Relaxed crystal structures

Na2Zn3 (Immm), relaxed in r2SCAN:
{"group": "Immm", "cell": {"a": 4.421, "b": 4.923, "c": 9.837}, "sites": [["Na", "4i", 0, 0, 0.3028], ["Zn", "2b", 0, 0.5, 0.5], ["Zn", "4g", 0, 0.2509, 0]]}

Na2Zn3 (R-3m), relaxed in r2SCAN:
{"group": "R-3m", "cell": {"a": 5.439, "c": 36.568}, "sites": [["Zn", "3a", 0, 0, 0], ["Zn", "18h", 0.8384, 0.1616, 0.0585], ["Zn", "6c", 0, 0, 0.222], ["Na", "6c", 0, 0, 0.3486], ["Na", "6c", 0, 0, 0.4403], ["Na", "6c", 0, 0, 0.1389]]}

Li6Si (R-3m), relaxed in r2SCAN:
{"group": "R-3m", "cell": {"a": 4.472, "c": 20.194}, "sites": [["Li", "6c", 0, 0, 0.1296], ["Li", "6c", 0, 0, 0.2905], ["Li", "6c", 0, 0, 0.4116], ["Si", "3a", 0, 0, 0]]}

CoAl5 (I4/mcm), relaxed in PBEsol:
{"group": "I4/mcm", "cell": {"a": 6.199, "c": 9.52}, "sites": [["Co", "4a", 0, 0, 0.25], ["Al", "4c", 0, 0, 0], ["Al", "16l", 0.1566, 0.6566, 0.1455]]}
